Relaxed structures from a DFT study of the MnP-type NiSi(010) / 7 O atoms per nm² / MnP-type NiSi(010) junction

They can include metastable forms and reference structures, such as a clean host or a free molecule. Learned potentials proposed many of the starting structures, and made any amorphous part.

One of the parted halves (28 Ni, 3 O and 28 Si atoms), relaxed in r2SCAN with the first 24 atoms held:
59
Lattice="7.5598 0 0 0.6486 7.5319 0 0 0 37" pbc="T T F"
Ni 3.111 0.711 25.507
Si 7.234 2.213 25.507
Si 4.138 2.841 25.507
Ni 1.884 3.054 25.507
Ni 7.215 4.477 25.507
Si 3.779 5.979 25.507
Si 0.683 6.607 25.507
Ni 5.989 6.82 25.507
Ni 6.944 0.653 27.179
Si 4.69 0.867 27.179
Si 1.594 1.494 27.179
Ni 5.717 2.996 27.179
Ni 3.488 4.419 27.179
Si 1.235 4.633 27.179
Si 5.698 5.26 27.179
Ni 2.262 6.762 27.179
Ni 3.111 0.711 28.851
Si 7.234 2.213 28.851
Si 4.138 2.841 28.851
Ni 1.884 3.054 28.851
Ni 7.215 4.477 28.851
Si 3.779 5.979 28.851
Si 0.683 6.607 28.851
Ni 5.989 6.82 28.851
O 5.949 2.528 17.537
O 4.184 4.702 17.794
O 3.317 2.274 18.022
Si 4.634 3.19 18.333
Si 7.064 2.319 18.8
Ni 1.687 2.887 18.866
Si 4.011 5.92 18.925
Si 0.66 6.565 18.928
Ni 3.035 0.644 18.951
Ni 7.227 4.561 19.102
Ni 6.03 6.873 19.174
Ni 2.32 6.694 20.436
Ni 6.947 0.723 20.469
Si 4.66 0.935 20.512
Si 1.555 1.447 20.535
Ni 5.639 3.004 20.477
Si 1.335 4.537 20.481
Si 5.697 5.236 20.604
Ni 3.538 4.429 20.702
Si 0.708 6.611 22.108
Ni 3.099 0.715 22.188
Si 7.224 2.221 22.154
Si 4.144 2.804 22.196
Ni 1.886 3.039 22.196
Ni 7.242 4.472 22.177
Si 3.796 6.02 22.232
Ni 6.006 6.848 22.19
Ni 6.956 0.648 23.825
Si 1.577 1.495 23.848
Ni 3.497 4.418 23.835
Si 1.244 4.638 23.841
Si 5.717 5.259 23.839
Ni 2.254 6.767 23.843
Si 4.7 0.868 23.852
Ni 5.729 2.99 23.857

One of the parted halves (28 Ni and 28 Si atoms), relaxed in r2SCAN with the first 24 atoms held:
56
Lattice="7.5598 0 0 0.6486 7.5319 0 0 0 37" pbc="T T F"
Si 1.579 0.156 6.5
Si 6.043 0.783 6.5
Ni 2.607 2.285 6.5
Ni 0.377 3.708 6.5
Si 5.684 3.922 6.5
Si 2.587 4.549 6.5
Ni 6.711 6.051 6.5
Ni 4.482 7.474 6.5
Ni 0 0 8.172
Si 4.124 1.502 8.172
Si 1.027 2.13 8.172
Ni 6.333 2.343 8.172
Ni 4.104 3.766 8.172
Si 0.668 5.268 8.172
Si 5.132 5.896 8.172
Ni 2.878 6.109 8.172
Si 1.579 0.156 9.844
Si 6.043 0.783 9.844
Ni 2.607 2.285 9.844
Ni 0.377 3.708 9.844
Si 5.684 3.922 9.844
Si 2.587 4.549 9.844
Ni 6.711 6.051 9.844
Ni 4.482 7.474 9.844
Ni 7.557 0.006 11.514
Si 4.134 1.507 11.502
Si 1.022 2.121 11.502
Ni 6.327 2.348 11.513
Ni 4.102 3.772 11.513
Si 0.679 5.273 11.502
Si 5.126 5.887 11.501
Ni 2.872 6.114 11.513
Ni 0.38 3.704 13.149
Ni 6.714 6.05 13.15
Ni 4.485 7.47 13.15
Si 1.586 0.161 13.189
Si 6.037 0.778 13.188
Ni 2.61 2.284 13.151
Si 5.69 3.927 13.189
Si 2.581 4.544 13.188
Ni 0.014 0.003 14.84
Si 4.118 1.512 14.846
Si 1.018 2.137 14.846
Ni 6.329 2.331 14.84
Ni 4.119 3.77 14.842
Si 0.661 5.278 14.845
Si 5.124 5.904 14.846
Ni 2.873 6.097 14.84
Ni 2.625 2.261 16.373
Ni 0.399 3.689 16.373
Ni 6.729 6.027 16.374
Ni 4.505 7.456 16.374
Si 1.629 0.223 16.455
Si 5.973 0.74 16.456
Si 5.733 3.99 16.456
Si 2.514 4.505 16.453

One of the parted halves (28 Ni, 4 O and 28 Si atoms), relaxed in r2SCAN with the first 24 atoms held:
60
Lattice="7.5598 0 0 0.6486 7.5319 0 0 0 37" pbc="T T F"
Ni 3.111 0.711 25.507
Si 7.234 2.213 25.507
Si 4.138 2.841 25.507
Ni 1.884 3.054 25.507
Ni 7.215 4.477 25.507
Si 3.779 5.979 25.507
Si 0.683 6.607 25.507
Ni 5.989 6.82 25.507
Ni 6.944 0.653 27.179
Si 4.69 0.867 27.179
Si 1.594 1.494 27.179
Ni 5.717 2.996 27.179
Ni 3.488 4.419 27.179
Si 1.235 4.633 27.179
Si 5.698 5.26 27.179
Ni 2.262 6.762 27.179
Ni 3.111 0.711 28.851
Si 7.234 2.213 28.851
Si 4.138 2.841 28.851
Ni 1.884 3.054 28.851
Ni 7.215 4.477 28.851
Si 3.779 5.979 28.851
Si 0.683 6.607 28.851
Ni 5.989 6.82 28.851
O 7.153 0.368 17.558
O 2.265 6.206 17.718
O 5.331 2.418 17.801
O 0.288 2.939 18.072
Si 6.754 1.762 18.372
Si 0.831 6.642 18.526
Si 3.583 6.101 18.77
Si 4.145 2.674 18.944
Ni 7.362 4.639 18.89
Ni 1.91 3.126 19.02
Ni 5.849 6.751 18.952
Ni 3.062 0.744 19.245
Ni 3.562 4.448 20.354
Ni 6.976 0.664 20.457
Si 5.795 5.202 20.469
Si 4.775 0.835 20.554
Si 1.508 1.518 20.558
Si 1.271 4.706 20.554
Ni 2.224 6.769 20.589
Ni 5.71 2.965 20.686
Si 3.797 5.949 22.119
Ni 3.113 0.704 22.176
Si 7.256 2.192 22.183
Si 4.089 2.842 22.192
Ni 1.872 3.074 22.191
Ni 7.221 4.472 22.203
Si 0.656 6.61 22.189
Ni 5.989 6.801 22.183
Si 4.684 0.856 23.84
Si 1.601 1.483 23.842
Ni 5.711 2.988 23.822
Ni 3.49 4.422 23.843
Si 5.687 5.252 23.843
Ni 2.268 6.752 23.821
Ni 6.943 0.647 23.864
Si 1.238 4.642 23.85

One of the parted halves (28 Ni, 4 O and 28 Si atoms), relaxed in r2SCAN with the first 24 atoms held:
60
Lattice="7.5598 0 0 0.6486 7.5319 0 0 0 37" pbc="T T F"
Si 1.579 0.156 6.5
Si 6.043 0.783 6.5
Ni 2.607 2.285 6.5
Ni 0.377 3.708 6.5
Si 5.684 3.922 6.5
Si 2.587 4.549 6.5
Ni 6.711 6.051 6.5
Ni 4.482 7.474 6.5
Ni 0 0 8.172
Si 4.124 1.502 8.172
Si 1.027 2.13 8.172
Ni 6.333 2.343 8.172
Ni 4.104 3.766 8.172
Si 0.668 5.268 8.172
Si 5.132 5.896 8.172
Ni 2.878 6.109 8.172
Si 1.579 0.156 9.844
Si 6.043 0.783 9.844
Ni 2.607 2.285 9.844
Ni 0.377 3.708 9.844
Si 5.684 3.922 9.844
Si 2.587 4.549 9.844
Ni 6.711 6.051 9.844
Ni 4.482 7.474 9.844
Ni 7.555 0 11.489
Si 4.134 1.505 11.501
Si 1.017 2.139 11.509
Ni 6.324 2.352 11.528
Ni 4.108 3.768 11.509
Si 0.658 5.263 11.511
Si 5.123 5.886 11.508
Ni 2.869 6.105 11.529
Ni 4.477 7.48 13.148
Si 1.562 0.18 13.168
Si 6.043 0.759 13.161
Ni 2.624 2.273 13.16
Ni 0.372 3.711 13.175
Si 5.656 3.942 13.232
Si 2.585 4.502 13.159
Ni 6.691 6.054 13.168
Ni 2.846 6.107 14.667
Si 4.199 1.533 14.796
Si 1.043 2.044 14.792
Ni 6.336 2.305 14.765
Si 0.643 5.354 14.798
Ni 0.014 0.031 14.89
Si 5.082 5.997 14.881
Ni 4.14 3.838 14.998
Ni 0.406 3.657 16.108
Ni 2.679 2.306 16.33
Si 2.421 4.571 16.408
Ni 6.629 5.92 16.398
Ni 4.006 0.074 16.46
Si 5.787 3.718 16.583
Si 6.086 0.934 16.826
Si 1.739 7.249 16.976
O 2.355 0.706 17.278
O 5.776 2.398 17.637
O 2.266 5.775 17.551
O 7.293 0.236 17.785

One of the parted halves (28 Ni and 28 Si atoms), relaxed in r2SCAN with the first 24 atoms held:
56
Lattice="7.5598 0 0 0.6486 7.5319 0 0 0 37" pbc="T T F"
Ni 3.111 0.711 25.507
Si 7.234 2.213 25.507
Si 4.138 2.841 25.507
Ni 1.884 3.054 25.507
Ni 7.215 4.477 25.507
Si 3.779 5.979 25.507
Si 0.683 6.607 25.507
Ni 5.989 6.82 25.507
Ni 6.944 0.653 27.179
Si 4.69 0.867 27.179
Si 1.594 1.494 27.179
Ni 5.717 2.996 27.179
Ni 3.488 4.419 27.179
Si 1.235 4.633 27.179
Si 5.698 5.26 27.179
Ni 2.262 6.762 27.179
Ni 3.111 0.711 28.851
Si 7.234 2.213 28.851
Si 4.138 2.841 28.851
Ni 1.884 3.054 28.851
Ni 7.215 4.477 28.851
Si 3.779 5.979 28.851
Si 0.683 6.607 28.851
Ni 5.989 6.82 28.851
Si 7.308 2.254 18.9
Si 4.089 2.768 18.899
Si 3.852 6.019 18.898
Si 0.635 6.535 18.897
Ni 3.095 0.731 18.98
Ni 1.863 3.069 18.981
Ni 7.2 4.498 18.98
Ni 5.967 6.834 18.979
Ni 6.95 0.661 20.512
Si 4.7 0.855 20.507
Si 1.601 1.48 20.508
Ni 5.704 2.989 20.511
Ni 3.495 4.428 20.513
Si 1.245 4.623 20.507
Si 5.706 5.247 20.508
Ni 2.25 6.755 20.512
Ni 3.109 0.71 22.203
Si 7.242 2.215 22.164
Si 4.132 2.832 22.163
Ni 1.883 3.055 22.203
Ni 7.213 4.475 22.203
Si 3.787 5.981 22.164
Si 0.677 6.598 22.163
Ni 5.987 6.821 22.204
Ni 6.95 0.647 23.838
Ni 5.72 2.989 23.838
Ni 3.495 4.413 23.838
Ni 2.265 6.755 23.838
Si 4.696 0.875 23.85
Si 1.583 1.488 23.85
Si 1.241 4.641 23.85
Si 5.688 5.253 23.851

One of the parted halves (28 Ni, 1 O and 28 Si atoms), relaxed in r2SCAN with the first 24 atoms held:
57
Lattice="7.5598 0 0 0.6486 7.5319 0 0 0 37" pbc="T T F"
Si 1.579 0.156 6.5
Si 6.043 0.783 6.5
Ni 2.607 2.285 6.5
Ni 0.377 3.708 6.5
Si 5.684 3.922 6.5
Si 2.587 4.549 6.5
Ni 6.711 6.051 6.5
Ni 4.482 7.474 6.5
Ni 0 0 8.172
Si 4.124 1.502 8.172
Si 1.027 2.13 8.172
Ni 6.333 2.343 8.172
Ni 4.104 3.766 8.172
Si 0.668 5.268 8.172
Si 5.132 5.896 8.172
Ni 2.878 6.109 8.172
Si 1.579 0.156 9.844
Si 6.043 0.783 9.844
Ni 2.607 2.285 9.844
Ni 0.377 3.708 9.844
Si 5.684 3.922 9.844
Si 2.587 4.549 9.844
Ni 6.711 6.051 9.844
Ni 4.482 7.474 9.844
Ni 7.556 0.006 11.525
Si 4.136 1.511 11.502
Si 1.019 2.12 11.497
Ni 6.337 2.345 11.499
Ni 4.105 3.775 11.53
Si 0.673 5.267 11.508
Si 5.126 5.899 11.501
Ni 2.868 6.117 11.502
Ni 2.586 2.274 13.137
Si 5.737 3.923 13.147
Ni 6.719 6.063 13.147
Ni 4.488 7.477 13.146
Si 1.594 0.149 13.195
Si 6.037 0.821 13.217
Ni 0.388 3.694 13.188
Si 2.553 4.556 13.167
Ni 4.108 3.761 14.662
Ni 7.553 -0.001 14.805
Si 4.111 1.524 14.823
Si 0.692 5.272 14.848
Si 5.122 5.883 14.8
Si 0.962 2.119 14.856
Ni 2.874 6.039 14.882
Ni 6.281 2.384 14.973
Ni 2.564 2.169 16.325
Ni 6.749 6.028 16.313
Ni 4.484 7.438 16.311
Si 1.59 0.133 16.445
Ni 0.479 3.736 16.425
Si 5.942 0.714 16.473
Si 5.625 4.086 16.523
Si 2.834 4.397 16.536
O 4.233 4.171 17.507

One of the parted halves (28 Ni, 3 O and 28 Si atoms), relaxed in r2SCAN with the first 24 atoms held:
59
Lattice="7.5598 0 0 0.6486 7.5319 0 0 0 37" pbc="T T F"
Ni 3.111 0.711 25.507
Si 7.234 2.213 25.507
Si 4.138 2.841 25.507
Ni 1.884 3.054 25.507
Ni 7.215 4.477 25.507
Si 3.779 5.979 25.507
Si 0.683 6.607 25.507
Ni 5.989 6.82 25.507
Ni 6.944 0.653 27.179
Si 4.69 0.867 27.179
Si 1.594 1.494 27.179
Ni 5.717 2.996 27.179
Ni 3.488 4.419 27.179
Si 1.235 4.633 27.179
Si 5.698 5.26 27.179
Ni 2.262 6.762 27.179
Ni 3.111 0.711 28.851
Si 7.234 2.213 28.851
Si 4.138 2.841 28.851
Ni 1.884 3.054 28.851
Ni 7.215 4.477 28.851
Si 3.779 5.979 28.851
Si 0.683 6.607 28.851
Ni 5.989 6.82 28.851
O 7.387 0.376 17.538
O 5.374 2.323 17.79
O 0.309 2.977 18.021
Si 6.842 1.745 18.332
Si 0.589 6.779 18.801
Si 4.177 2.601 18.922
Ni 7.396 4.653 18.867
Si 3.82 5.996 18.929
Ni 1.956 3.122 18.951
Ni 5.901 6.815 19.103
Ni 3.054 0.673 19.176
Ni 3.55 4.351 20.435
Ni 6.942 0.73 20.477
Si 1.527 1.529 20.513
Si 1.285 4.667 20.534
Si 5.783 5.151 20.481
Ni 2.189 6.765 20.47
Si 4.713 0.864 20.605
Ni 5.702 2.947 20.699
Si 3.771 5.952 22.108
Ni 3.082 0.695 22.19
Si 7.269 2.203 22.196
Si 4.096 2.827 22.23
Ni 1.88 3.067 22.187
Ni 7.23 4.472 22.195
Si 0.674 6.618 22.153
Ni 5.988 6.792 22.177
Si 4.69 0.846 23.839
Ni 5.715 2.987 23.835
Ni 3.484 4.425 23.843
Si 1.235 4.648 23.848
Si 5.69 5.251 23.841
Ni 2.264 6.749 23.824
Ni 6.95 0.639 23.857
Si 1.591 1.484 23.852
